Relaxed point defects in Ta2O5 (C2/c)

Each is one defect in a periodic cell, named by the atoms that it adds and removes. Nearby atoms may have rearranged, and its site needn't be the most stable one. Unless it was free, the lattice is the bulk crystal's, which may come from another functional.

One O vacancy (O49Ta20, charge +1, atomic moments summing to 0.6 μB), loosely relaxed in r2SCAN:
69
Lattice="6.4098 -7.3002 0.0262 -7.7545 -2.4334 5.342 -5.0652 -7.3002 -5.3944" pbc="T T T"
Ta -0.759 -13.403 -4.113
O -5.398 -6.824 -4.066
Ta -3.629 -10.972 -3.972
Ta -3.631 -6.102 -3.97
O -1.796 -14.955 -3.396
O -1.773 -10.075 -3.384
O -4.299 -9.46 -2.885
O 2.091 -11.96 -2.726
O -7.176 -9.992 -2.579
O -0.775 -12.444 -2.542
O -0.759 -7.566 -2.543
O -3.279 -11.819 -2.031
O 3.12 -9.353 -2.03
O -3.257 -6.964 -2.04
Ta -7.831 -8.485 -1.46
Ta -1.435 -10.929 -1.442
O -6.066 -7.758 -1.404
Ta -1.439 -6.076 -1.448
Ta -4.274 -13.365 -1.292
O -6.049 -12.631 -1.341
Ta 2.215 -10.825 -1.278
Ta -4.295 -8.48 -1.325
O 0.333 -5.356 -1.34
O 0.372 -10.341 -1.241
Ta 2.075 -6.146 -1.183
O -2.466 -14.246 -0.707
O -8.852 -11.815 -0.724
O -2.456 -9.369 -0.706
O 3.956 -6.956 -0.672
O -2.573 -4.588 -0.659
O -4.976 -9.974 -0.209
O 1.431 -7.646 -0.153
O 1.458 -2.72 -0.159
O -4.972 -14.841 -0.148
O -7.839 -14.333 0.124
O -1.481 -11.872 0.134
O -7.842 -9.452 0.107
O -1.43 -7.026 0.132
O -1.503 -2.207 0.092
O -10.355 -10.069 0.636
O -3.972 -7.595 0.61
O -3.96 -12.488 0.67
O 2.451 -5.234 0.691
O -4.003 -2.855 0.678
Ta -8.52 -10.96 1.219
Ta -2.102 -8.529 1.228
O -6.753 -6.758 1.207
Ta -8.556 -6.069 1.215
O -6.738 -11.652 1.336
O -0.336 -4.383 1.324
Ta -2.122 -3.701 1.277
Ta -4.971 -10.91 1.362
O -0.349 -9.245 1.368
Ta 1.436 -8.577 1.48
Ta -4.984 -6.258 1.605
O -3.131 -10.062 1.984
O -9.546 -7.621 1.971
O -3.129 -5.221 2.02
O -5.622 -9.421 2.509
O 0.754 -7.044 2.54
O -5.65 -4.589 2.485
O -2.149 -7.553 2.803
O -8.531 -5.118 2.793
O -4.611 -2.089 3.345
O -4.646 -6.937 3.411
Ta -2.735 -10.901 3.939
Ta -2.729 -6.053 3.956
O -0.982 -10.209 4.053
Ta -5.619 -3.662 4.078

One O vacancy (O49Ta20, charge -2), loosely relaxed in r2SCAN:
69
Lattice="6.4098 -7.3002 0.0262 -7.7545 -2.4334 5.342 -5.0652 -7.3002 -5.3944" pbc="T T T"
Ta -0.697 -13.44 -4.154
O -5.406 -6.805 -4.046
Ta -3.624 -11.013 -3.942
Ta -3.499 -6.239 -3.657
O -1.793 -14.967 -3.372
O -1.783 -10.099 -3.419
O -4.272 -9.452 -2.865
O 2.111 -11.963 -2.724
O -0.756 -12.435 -2.578
O -7.168 -10.001 -2.588
O -0.808 -7.583 -2.565
O -3.282 -11.84 -2.028
O 3.132 -9.385 -1.971
Ta -1.493 -10.981 -1.491
Ta -7.827 -8.484 -1.47
Ta -1.532 -6.036 -1.509
O 0.336 -5.349 -1.452
O 0.3 -10.21 -1.376
Ta -4.24 -8.416 -1.354
O -6.058 -7.794 -1.37
O -6.084 -12.667 -1.343
Ta 2.067 -10.879 -1.235
Ta 2.055 -6.041 -1.245
Ta -4.36 -13.507 -1.129
O -2.402 -14.242 -0.708
O -8.857 -11.825 -0.732
O -2.483 -9.376 -0.746
O 3.952 -6.952 -0.677
O -2.472 -4.505 -0.688
O -5.02 -9.996 -0.19
O -4.935 -14.889 -0.055
O 1.422 -7.562 -0.127
O -4.988 -5.081 -0.119
O 1.441 -2.712 -0.121
O -7.859 -14.326 0.096
O -1.432 -11.874 0.116
O -7.854 -9.475 0.101
O -1.497 -7.047 0.077
O -1.444 -2.15 0.134
O -3.975 -7.622 0.621
O -3.928 -12.48 0.673
O -10.348 -10.126 0.652
O 2.425 -5.225 0.672
O -3.958 -2.765 0.679
Ta -8.489 -10.986 1.21
Ta -2.091 -8.508 1.198
Ta -8.491 -6.071 1.224
Ta -2.119 -3.662 1.235
O -6.727 -11.685 1.32
O -0.335 -9.247 1.332
O -6.727 -6.805 1.293
O -0.35 -4.381 1.331
Ta -4.949 -10.909 1.37
Ta -4.967 -6.091 1.418
Ta 1.433 -8.497 1.466
O -9.491 -7.578 1.88
O -3.137 -10.05 1.961
O -3.129 -5.201 1.984
O -5.644 -9.475 2.532
O 0.752 -7.062 2.591
O -5.644 -4.604 2.558
O -2.116 -7.551 2.782
O -8.508 -5.093 2.797
O -4.626 -6.955 3.338
O -4.623 -2.102 3.363
Ta -2.794 -10.922 3.925
Ta -2.784 -6.068 3.925
O -1.015 -10.212 4.024
Ta -5.657 -3.622 4.13

One interstitial O atom (O51Ta20), loosely relaxed in r2SCAN:
71
Lattice="6.4098 -7.3002 0.0262 -7.7545 -2.4334 5.342 -5.0652 -7.3002 -5.3944" pbc="T T T"
O 1.063 -14.304 -4.756
Ta -0.768 -13.392 -4.169
Ta -3.625 -10.958 -3.96
Ta -3.607 -6.078 -3.934
O -1.763 -14.929 -3.393
O -1.807 -10.052 -3.374
O -5.458 -6.87 -3.288
O 2.125 -11.854 -2.83
O -4.31 -9.456 -2.846
O -0.816 -12.378 -2.587
O -7.165 -9.973 -2.585
O -0.752 -7.552 -2.543
O -3.301 -11.801 -2.008
O 3.127 -9.365 -1.985
O -3.236 -6.947 -1.98
O -6.08 -12.646 -1.377
Ta -1.435 -10.942 -1.444
Ta -7.845 -8.489 -1.448
Ta -1.436 -6.065 -1.406
Ta -4.301 -13.349 -1.274
O 0.337 -10.214 -1.338
Ta -4.284 -8.497 -1.274
Ta 2.103 -6.054 -1.274
O 0.333 -5.333 -1.338
Ta 2.113 -10.908 -1.243
O -6.085 -7.828 -1.179
O -2.449 -14.239 -0.704
O -8.865 -11.82 -0.724
O -2.462 -9.372 -0.693
O 3.915 -6.941 -0.703
O -2.459 -4.514 -0.698
O -4.945 -10.021 -0.174
O -4.966 -5.134 -0.174
O -4.949 -14.824 -0.134
O 1.438 -7.553 -0.141
O 1.439 -2.691 -0.135
O -7.823 -14.31 0.128
O -1.446 -11.896 0.139
O -7.891 -9.466 0.112
O -1.449 -2.175 0.116
O -1.429 -7.017 0.162
O -3.951 -12.506 0.673
O -10.383 -10.07 0.653
O -3.938 -7.643 0.683
O 2.48 -5.213 0.706
O -3.951 -2.77 0.672
Ta -8.528 -10.959 1.237
Ta -8.525 -6.098 1.216
O -6.753 -11.671 1.314
O -0.325 -9.23 1.316
Ta -2.108 -8.543 1.256
O -6.751 -6.796 1.342
O -0.333 -4.367 1.34
Ta -2.11 -3.663 1.253
Ta -4.977 -10.963 1.401
Ta 1.442 -8.514 1.429
Ta -4.969 -6.104 1.394
O -9.563 -7.666 1.936
O -3.139 -10.076 1.984
O -3.122 -5.207 1.988
O -5.658 -9.45 2.501
O -5.612 -4.606 2.52
O 0.779 -7.028 2.555
O -2.11 -7.569 2.826
O -8.559 -5.151 2.792
O -4.623 -2.082 3.349
O -4.619 -6.949 3.357
Ta -2.786 -10.929 3.925
O -0.993 -10.253 3.864
Ta -2.783 -6.057 3.927
Ta -5.632 -3.626 4.077

One interstitial O atom (O51Ta20, charge +2), loosely relaxed in r2SCAN:
71
Lattice="6.4098 -7.3002 0.0262 -7.7545 -2.4334 5.342 -5.0652 -7.3002 -5.3944" pbc="T T T"
Ta -0.739 -13.532 -4.4
O -5.37 -6.809 -4.148
Ta -3.536 -6.179 -4.055
Ta -3.556 -10.951 -3.992
O -1.745 -14.883 -3.388
O -1.724 -10.085 -3.389
O 1.944 -11.807 -2.951
O -4.228 -9.481 -2.837
O -0.452 -12.333 -2.636
O -7.142 -9.981 -2.627
O -0.788 -7.533 -2.594
O 0.867 -12.543 -2.151
O -3.107 -11.86 -2.059
O -3.313 -6.895 -2.062
O 3.152 -9.431 -2.029
Ta -7.827 -8.523 -1.5
Ta -1.466 -6.05 -1.455
O -6.012 -12.603 -1.366
Ta -1.477 -10.81 -1.406
O -6.065 -7.77 -1.401
O 0.317 -5.322 -1.399
Ta -4.26 -13.338 -1.275
O 0.337 -10.131 -1.321
Ta -4.316 -8.469 -1.292
Ta 2.062 -6.033 -1.3
Ta 2.075 -10.828 -1.108
O -2.418 -14.255 -0.721
O -8.83 -11.8 -0.732
O -2.429 -9.334 -0.693
O 4.002 -6.984 -0.746
O -2.457 -4.494 -0.725
O -4.914 -14.864 -0.204
O -4.935 -9.99 -0.193
O 1.476 -7.521 -0.154
O 1.488 -2.703 -0.162
O -4.85 -5.049 -0.002
O -7.796 -14.324 0.084
O -1.389 -11.9 0.084
O -7.831 -9.46 0.087
O -1.441 -7.001 0.12
O -1.402 -2.177 0.101
O -3.907 -12.492 0.628
O -10.336 -10.101 0.598
O -3.925 -7.654 0.648
O -3.925 -2.706 0.628
O 2.537 -5.21 0.671
Ta -8.464 -6.133 1.14
Ta -8.441 -10.976 1.204
Ta -2.037 -3.694 1.223
O -6.695 -11.679 1.31
O -0.315 -9.214 1.317
Ta -2.09 -8.494 1.274
O -6.709 -6.842 1.276
O -0.271 -4.376 1.339
Ta -4.921 -10.949 1.385
Ta 1.426 -8.462 1.441
Ta -4.927 -6.145 1.465
O -9.615 -7.596 1.928
O -3.096 -10.077 1.966
O -3.074 -5.2 2.006
O -5.622 -9.458 2.499
O 0.782 -6.986 2.526
O -5.64 -4.624 2.513
O -8.457 -5.173 2.738
O -2.068 -7.54 2.831
O -4.597 -2.074 3.305
O -4.584 -6.952 3.363
Ta -2.704 -11.033 3.851
Ta -2.72 -6.018 3.932
O -0.974 -10.234 3.991
Ta -5.606 -3.635 4.042

One interstitial O atom (O51Ta20, charge +1, atomic moments summing to 0.9 μB), loosely relaxed in r2SCAN:
71
Lattice="6.4098 -7.3002 0.0262 -7.7545 -2.4334 5.342 -5.0652 -7.3002 -5.3944" pbc="T T T"
O 1.062 -14.21 -4.692
Ta -0.952 -13.333 -4.177
Ta -3.67 -10.893 -3.937
Ta -3.447 -6.031 -3.916
O -1.779 -14.945 -3.399
O -1.805 -10.053 -3.372
O -5.473 -6.821 -3.337
O 2.112 -11.899 -2.831
O -4.316 -9.408 -2.846
O -0.844 -12.397 -2.583
O -7.171 -9.98 -2.582
O -0.748 -7.558 -2.538
O -3.297 -11.788 -2.011
O 3.121 -9.392 -2.004
O -3.217 -6.948 -1.966
Ta -7.85 -8.501 -1.454
O -6.071 -12.67 -1.364
Ta -1.438 -10.902 -1.444
O 0.343 -10.226 -1.355
Ta -1.418 -6.088 -1.362
Ta -4.286 -13.347 -1.292
O -6.07 -7.814 -1.258
Ta 2.093 -6.081 -1.324
O 0.337 -5.337 -1.338
Ta 2.114 -10.932 -1.244
Ta -4.277 -8.486 -1.232
O -2.44 -14.232 -0.71
O -8.869 -11.826 -0.72
O -2.449 -9.368 -0.685
O 3.892 -6.949 -0.715
O -2.448 -4.517 -0.698
O -4.943 -10.027 -0.186
O 1.431 -7.562 -0.151
O -4.958 -5.149 -0.175
O -4.909 -14.854 -0.14
O 1.433 -2.684 -0.135
O -7.835 -14.339 0.127
O -1.422 -11.872 0.135
O -7.881 -9.46 0.114
O -1.454 -2.144 0.134
O -1.414 -7.024 0.202
O -3.939 -12.517 0.66
O -10.37 -10.083 0.657
O -3.932 -7.65 0.69
O 2.425 -5.205 0.711
O -3.959 -2.783 0.658
Ta -8.513 -10.967 1.238
Ta -8.477 -6.061 1.188
O -6.751 -11.693 1.3
O -0.333 -9.255 1.33
Ta -2.108 -8.55 1.289
O -6.731 -6.805 1.327
O -0.346 -4.356 1.348
Ta -2.123 -3.657 1.25
Ta -4.976 -10.993 1.382
Ta 1.427 -8.529 1.416
Ta -4.957 -6.095 1.407
O -9.511 -7.658 1.939
O -3.15 -10.086 1.98
O -3.119 -5.211 2
O -5.675 -9.47 2.463
O 0.782 -7.034 2.545
O -5.621 -4.601 2.518
O -8.548 -5.151 2.784
O -2.109 -7.581 2.851
O -4.622 -6.96 3.358
O -4.621 -2.083 3.352
Ta -2.809 -10.945 3.913
O -1.015 -10.261 3.925
Ta -2.781 -6.059 3.939
Ta -5.637 -3.622 4.078

One interstitial O atom (O121Ta48, charge -1, atomic moments summing to 0.9 μB), loosely relaxed in r2SCAN:
169
Lattice="-12.8197 0 -0.0524 -3.7205 7.3002 -10.7626 -3.7205 -7.3002 -10.7626" pbc="T T T"
O -17.8 -0.36 -20.877
O -7.767 0.485 -20.18
O -10.561 -0.341 -19.542
O -13.071 0.28 -19.01
O -15.962 -0.278 -18.724
O -12.066 -2.08 -18.174
O -18.479 0.34 -18.2
Ta -10.228 -1.193 -17.593
Ta -16.637 1.23 -17.617
O -8.447 -0.493 -17.494
O -14.859 1.939 -17.524
Ta -6.676 -1.21 -17.402
Ta -13.078 1.245 -17.442
O -17.66 -2.095 -16.883
O -11.222 0.363 -16.859
O -17.654 2.783 -16.886
O -7.345 -2.707 -16.284
O -13.697 -0.247 -16.327
O -7.326 2.143 -16.298
O -10.23 -2.159 -16.025
O -16.678 0.293 -16.041
O -10.222 2.704 -16.008
O -12.738 -2.777 -15.489
O -6.314 -0.362 -15.453
O -12.729 2.093 -15.486
O -15.487 -1.851 -15.095
Ta -10.895 -3.674 -14.905
Ta -17.297 -1.253 -14.93
Ta -10.889 1.195 -14.903
Ta -17.307 3.631 -14.939
O -9.122 -4.375 -14.809
Ta -13.734 -1.229 -14.763
O -9.112 0.489 -14.811
O -15.531 2.925 -14.844
Ta -13.752 3.633 -14.752
Ta -7.333 -3.683 -14.712
Ta -7.333 1.189 -14.724
O -5.551 -2.771 -14.152
O -11.901 -0.343 -14.165
O -11.918 4.52 -14.16
O -5.498 2.078 -14.142
O -14.348 -4.654 -13.581
O -8.038 -2.168 -13.608
O -14.431 0.259 -13.635
O -8.007 2.692 -13.608
O -14.428 5.127 -13.631
O -17.286 -0.282 -13.363
O -17.311 4.592 -13.368
O -17.369 -5.185 -13.341
O -10.913 -2.706 -13.337
O -10.896 2.16 -13.333
O -16.122 -2.993 -13.094
O -6.974 -4.489 -12.759
O -13.439 -2.086 -12.792
O -6.987 0.333 -12.776
O -13.41 2.773 -12.802
O -7.003 5.206 -12.782
Ta -11.576 -6.039 -12.211
Ta -5.023 -3.567 -12.184
Ta -11.575 -1.217 -12.216
Ta -5.158 1.222 -12.194
O -16.206 1.939 -12.161
Ta -11.571 3.658 -12.212
Ta -5.16 6.101 -12.2
Ta -7.991 -6.028 -12.051
O -9.785 -5.358 -12.128
O -9.795 -0.504 -12.134
Ta -14.43 1.234 -12.068
O -9.793 4.366 -12.128
Ta -14.422 6.101 -12.065
Ta -14.534 -3.578 -12.019
Ta -8.017 -1.212 -12.043
Ta -8.018 3.664 -12.041
O -12.593 -4.51 -11.483
O -6.146 -2.088 -11.453
O -12.599 0.332 -11.487
O -6.176 2.765 -11.458
O -12.585 5.203 -11.477
O -16.211 -2.748 -11.142
O -15.092 -5.168 -10.972
O -15.096 4.592 -10.951
O -8.672 -2.704 -10.919
O -15.113 -0.245 -10.938
O -8.694 2.165 -10.925
O -8.675 7.049 -10.93
O -5.156 -4.643 -10.665
O -11.585 2.684 -10.652
O -11.577 -7.026 -10.648
O -11.533 -2.176 -10.649
O -5.149 0.254 -10.623
O -5.162 5.128 -10.635
O -7.669 -5.208 -10.089
O -13.996 -2.79 -10.094
O -7.698 -0.335 -10.094
O -14.086 2.086 -10.121
O -7.669 4.523 -10.103
Ta -5.818 -6.083 -9.526
Ta -12.219 -3.691 -9.542
Ta -5.878 -1.217 -9.49
Ta -12.271 1.168 -9.533
Ta -5.835 3.63 -9.511
O -10.455 5.369 -9.457
Ta -12.234 6.063 -9.537
Ta -15.094 -6.11 -9.382
O -10.439 -4.398 -9.446
Ta -15.165 -1.313 -9.44
O -10.482 0.491 -9.448
O -4.059 2.922 -9.422
Ta -15.102 3.631 -9.381
Ta -8.676 6.083 -9.37
Ta -8.681 -3.665 -9.347
Ta -8.711 1.207 -9.349
O -4.153 -1.866 -9.084
O -13.256 -5.225 -8.803
O -6.854 -2.777 -8.762
O -13.287 -0.382 -8.827
O -6.865 2.102 -8.774
O -13.26 4.516 -8.802
O -2.952 -4.594 -8.228
O -9.355 -2.16 -8.23
O -2.911 0.259 -8.238
O -9.374 2.715 -8.248
O -2.955 5.132 -8.213
O -5.83 -5.117 -7.951
O -12.225 -2.722 -7.969
O -12.269 2.139 -7.965
O -5.922 -0.237 -7.928
O -5.832 4.601 -7.946
O -14.754 -2.104 -7.458
O -8.336 -4.511 -7.402
O -8.38 0.373 -7.396
O -14.76 2.779 -7.436
Ta -12.927 -1.211 -6.879
Ta -12.924 3.655 -6.85
Ta -6.504 -3.629 -6.813
O -11.152 -0.498 -6.773
Ta -6.512 1.256 -6.811
O -11.148 4.363 -6.802
O -4.729 -2.943 -6.676
Ta -9.368 -1.182 -6.662
Ta -2.945 1.209 -6.674
O -4.726 1.93 -6.748
Ta -9.372 3.676 -6.673
Ta -2.95 -3.634 -6.648
O -7.522 -2.081 -6.087
O -13.933 0.338 -6.125
O -7.529 2.802 -6.091
O -10.036 -2.701 -5.554
O -3.626 -0.282 -5.546
O -10.032 2.18 -5.549
O -12.929 -2.171 -5.301
O -12.924 2.707 -5.269
O -6.516 0.287 -5.246
O -2.613 -2.788 -4.702
O -9.023 -0.346 -4.718
O -2.614 2.075 -4.706
Ta -13.604 1.19 -4.16
Ta -7.195 -1.217 -4.129
O -11.821 0.495 -4.076
O -5.412 -1.928 -4.043
Ta -3.634 -1.233 -3.967
Ta -10.052 1.228 -3.961
O -1.787 -0.373 -3.39
O -8.157 2.075 -3.414
O -4.275 0.285 -2.851
O -7.174 -0.265 -2.559
O -9.671 0.321 -2.032
O -12.481 -0.5 -1.395
O -2.457 0.334 -0.698

One Ta vacancy (O50Ta19, charge -3), loosely relaxed in r2SCAN:
69
Lattice="6.4098 -7.3002 0.0262 -7.7545 -2.4334 5.342 -5.0652 -7.3002 -5.3944" pbc="T T T"
O -5.712 -7.555 -4.461
Ta -0.646 -13.453 -4.17
Ta -3.597 -10.899 -4.062
O -5.29 -6.469 -3.515
O -1.778 -10.063 -3.425
O -1.83 -14.862 -3.312
O 2.145 -11.63 -2.95
O -4.255 -9.425 -2.894
O -0.798 -12.37 -2.563
O -7.13 -9.95 -2.602
O -0.746 -7.591 -2.552
O -3.305 -11.747 -2.096
O 3.191 -9.297 -2.015
O -3.233 -6.964 -1.807
Ta -1.532 -6.072 -1.564
Ta -1.293 -10.886 -1.503
Ta -7.821 -8.479 -1.494
Ta 2.203 -10.94 -1.379
Ta -4.145 -13.184 -1.31
O -6.001 -12.762 -1.288
O 0.403 -10.135 -1.32
Ta -4.263 -8.464 -1.315
O -6.074 -7.782 -1.307
Ta 2.079 -6.002 -1.258
O 0.327 -5.362 -1.303
O -8.784 -11.867 -0.795
O -2.57 -14.285 -0.657
O -2.431 -9.371 -0.733
O 3.906 -6.921 -0.713
O -2.451 -4.495 -0.697
O 1.401 -2.722 -0.269
O -4.913 -10 -0.175
O -4.935 -5.112 -0.218
O 1.46 -7.511 -0.101
O -1.467 -11.876 0.049
O -1.432 -2.236 -0.013
O -7.785 -14.386 0.063
O -7.808 -9.414 0.093
O -1.385 -6.981 0.144
O -10.252 -10.211 0.491
O -3.98 -12.547 0.643
O -3.946 -7.636 0.689
O 2.473 -5.153 0.67
O -3.904 -2.706 0.738
O -6.746 -11.617 1.236
Ta -8.585 -10.893 1.16
Ta -2.075 -8.467 1.153
Ta -8.509 -6.068 1.242
Ta -2.095 -3.635 1.203
O -0.31 -9.232 1.302
O -6.71 -6.741 1.277
Ta -4.999 -10.934 1.42
Ta 1.454 -8.514 1.439
Ta -4.944 -6.032 1.37
O -0.308 -4.325 1.36
O -3.121 -10.03 1.967
O -3.04 -5.205 1.953
O -9.321 -7.547 2.067
O -5.677 -9.439 2.513
O -5.535 -4.568 2.494
O 0.736 -7.078 2.682
O -8.462 -5.007 2.738
O -2.079 -7.582 2.79
O -4.598 -6.941 3.332
O -4.58 -2.069 3.338
Ta -2.741 -10.818 3.895
O -0.941 -10.138 3.877
Ta -2.742 -6.097 3.903
Ta -5.62 -3.558 4.112

One Ta vacancy (O50Ta19, charge -1), loosely relaxed in r2SCAN:
69
Lattice="6.4098 -7.3002 0.0262 -7.7545 -2.4334 5.342 -5.0652 -7.3002 -5.3944" pbc="T T T"
O 1.202 -13.882 -4.404
Ta -0.729 -13.325 -4.134
Ta -3.598 -10.876 -4.051
O -1.716 -14.9 -3.421
O -1.779 -10.053 -3.419
O -5.147 -6.052 -3.094
O 1.891 -12.011 -2.984
O -4.269 -9.392 -2.935
O -7.17 -9.986 -2.635
O -0.716 -7.603 -2.562
O -0.942 -12.36 -2.542
O -3.347 -11.703 -2.074
O 3.142 -9.494 -2.078
O -3.198 -6.999 -1.787
Ta -7.816 -8.505 -1.517
Ta -1.487 -6.117 -1.547
Ta -4.136 -13.202 -1.351
Ta -1.356 -10.841 -1.439
O -6.067 -7.771 -1.412
O -5.993 -12.81 -1.306
Ta 2.156 -11.01 -1.294
O 0.413 -10.187 -1.321
Ta -4.269 -8.474 -1.314
Ta 2.108 -6.046 -1.258
O 0.364 -5.393 -1.311
O -8.792 -11.819 -0.835
O -2.558 -14.303 -0.696
O -2.449 -9.368 -0.716
O 3.999 -6.925 -0.668
O -2.447 -4.501 -0.722
O 1.439 -2.738 -0.275
O -4.94 -10.019 -0.21
O -4.941 -5.181 -0.243
O 1.489 -7.561 -0.139
O -7.905 -14.23 0.128
O -1.483 -11.878 0.064
O -7.774 -9.419 0.07
O -1.445 -2.143 0.07
O -1.389 -6.989 0.176
O -10.232 -10.193 0.474
O -3.997 -12.599 0.625
O -3.965 -2.802 0.586
O -3.96 -7.663 0.7
O 2.487 -5.194 0.688
Ta -8.575 -10.904 1.145
O -6.742 -11.66 1.228
Ta -2.105 -8.453 1.202
Ta -8.535 -6.12 1.237
Ta -2.076 -3.667 1.174
O -0.32 -9.239 1.299
O -6.725 -6.778 1.255
O -0.301 -4.336 1.331
Ta -5.001 -10.958 1.374
Ta 1.438 -8.551 1.405
Ta -4.975 -6.066 1.416
O -3.055 -5.218 1.94
O -3.134 -10.074 1.962
O -9.366 -7.563 2.082
O -5.636 -9.502 2.53
O -5.561 -4.571 2.479
O 0.813 -7.059 2.594
O -8.459 -5.057 2.741
O -2.093 -7.613 2.844
O -4.602 -6.953 3.32
O -4.584 -2.07 3.282
Ta -2.755 -10.879 3.862
Ta -2.753 -6.065 3.896
O -0.996 -10.181 3.995
Ta -5.615 -3.556 4.114

One Ta vacancy (O50Ta19, charge +1), loosely relaxed in r2SCAN:
69
Lattice="6.4098 -7.3002 0.0262 -7.7545 -2.4334 5.342 -5.0652 -7.3002 -5.3944" pbc="T T T"
Ta -1.008 -13.313 -4.227
O 1.307 -13.657 -4.112
Ta -3.606 -10.754 -4.026
O -1.777 -14.929 -3.409
O -1.769 -10.099 -3.44
O 2.255 -11.959 -3.106
O -4.836 -5.756 -2.996
O -4.306 -9.355 -2.943
O -0.808 -12.448 -2.608
O -7.155 -9.997 -2.609
O -0.762 -7.612 -2.571
O -3.266 -11.735 -2.102
O 3.135 -9.465 -2.079
O -3.267 -6.988 -1.828
Ta -1.357 -10.879 -1.465
Ta -7.831 -8.516 -1.527
Ta -1.513 -6.14 -1.543
O 0.448 -10.281 -1.448
O -6.075 -7.75 -1.448
O 0.322 -5.39 -1.362
Ta -4.136 -13.166 -1.318
O -5.998 -12.793 -1.3
Ta -4.319 -8.479 -1.265
Ta 2.051 -6.065 -1.34
Ta 2.224 -10.829 -1.011
O -8.804 -11.864 -0.824
O -2.427 -9.399 -0.758
O -2.589 -14.312 -0.705
O 3.972 -6.959 -0.689
O -2.44 -4.494 -0.681
O -4.925 -5.174 -0.251
O 1.408 -2.754 -0.305
O -4.934 -10.058 -0.229
O 1.47 -7.552 -0.141
O -1.468 -11.924 0.026
O -7.841 -14.342 0.095
O -7.785 -9.421 0.072
O -1.432 -7.013 0.145
O -1.457 -2.171 0.084
O -10.247 -10.233 0.479
O -3.987 -12.601 0.623
O -3.976 -7.694 0.673
O 2.418 -5.193 0.665
O -3.98 -2.754 0.663
Ta -8.564 -10.907 1.125
O -6.745 -11.698 1.214
Ta -2.14 -8.496 1.196
Ta -8.528 -6.14 1.232
Ta -1.983 -3.71 1.227
O -0.346 -9.266 1.275
O -6.73 -6.798 1.259
Ta -5.019 -10.988 1.373
Ta -4.98 -6.056 1.406
O -0.249 -4.385 1.391
Ta 1.342 -8.45 1.47
O -3.045 -5.226 1.949
O -3.145 -10.086 1.97
O -9.452 -7.556 2.074
O -5.692 -9.508 2.465
O -5.564 -4.578 2.463
O 0.737 -7.037 2.613
O -8.455 -5.063 2.73
O -2.091 -7.616 2.811
O -4.615 -6.981 3.308
O -4.607 -2.067 3.285
Ta -2.737 -10.903 3.863
Ta -2.742 -6.087 3.886
O -0.997 -10.173 4.044
Ta -5.62 -3.569 4.102

One Ta vacancy (O50Ta19, charge -2, atomic moments summing to 0.9 μB), loosely relaxed in r2SCAN:
69
Lattice="6.4098 -7.3002 0.0262 -7.7545 -2.4334 5.342 -5.0652 -7.3002 -5.3944" pbc="T T T"
O -5.534 -7.335 -4.421
Ta -0.768 -13.37 -4.175
Ta -3.617 -10.879 -4.046
O -1.776 -14.889 -3.375
O -1.782 -10.063 -3.42
O -5.299 -6.455 -3.411
O 2.105 -11.695 -2.944
O -4.264 -9.4 -2.909
O -0.861 -12.371 -2.567
O -7.139 -9.964 -2.606
O -0.748 -7.595 -2.554
O -3.324 -11.729 -2.091
O 3.171 -9.334 -2.042
O -3.233 -6.969 -1.802
Ta -1.524 -6.082 -1.557
Ta -1.32 -10.859 -1.473
Ta -7.824 -8.5 -1.501
Ta 2.187 -10.969 -1.377
O -6.074 -7.772 -1.358
Ta -4.141 -13.188 -1.333
O -6.001 -12.778 -1.3
O 0.395 -10.151 -1.322
Ta -4.268 -8.466 -1.298
Ta 2.079 -6.03 -1.284
O 0.336 -5.37 -1.309
O -8.794 -11.87 -0.793
O -2.565 -14.291 -0.68
O -2.441 -9.367 -0.732
O 3.931 -6.925 -0.709
O -2.438 -4.482 -0.707
O 1.41 -2.724 -0.263
O -4.931 -10.012 -0.197
O -4.934 -5.129 -0.211
O 1.468 -7.526 -0.119
O -1.47 -11.883 0.047
O -1.438 -2.161 0.035
O -7.761 -14.39 0.08
O -7.8 -9.416 0.086
O -1.395 -6.986 0.149
O -10.25 -10.207 0.482
O -3.985 -12.568 0.629
O -3.954 -7.647 0.693
O 2.49 -5.167 0.682
O -3.916 -2.727 0.728
O -6.753 -11.634 1.226
Ta -8.59 -10.903 1.161
Ta -2.087 -8.459 1.171
Ta -8.513 -6.098 1.226
Ta -2.106 -3.633 1.187
O -0.322 -9.242 1.304
O -6.713 -6.759 1.269
O -0.314 -4.319 1.344
Ta -5.01 -10.954 1.39
Ta 1.439 -8.536 1.419
Ta -4.954 -6.036 1.386
O -3.132 -10.045 1.946
O -3.044 -5.209 1.963
O -9.334 -7.564 2.059
O -5.676 -9.457 2.494
O -5.553 -4.573 2.499
O 0.775 -7.071 2.644
O -8.462 -5.04 2.732
O -2.084 -7.591 2.806
O -4.596 -6.95 3.34
O -4.591 -2.065 3.329
Ta -2.785 -10.866 3.842
O -0.991 -10.157 3.944
Ta -2.745 -6.083 3.896
Ta -5.642 -3.555 4.107
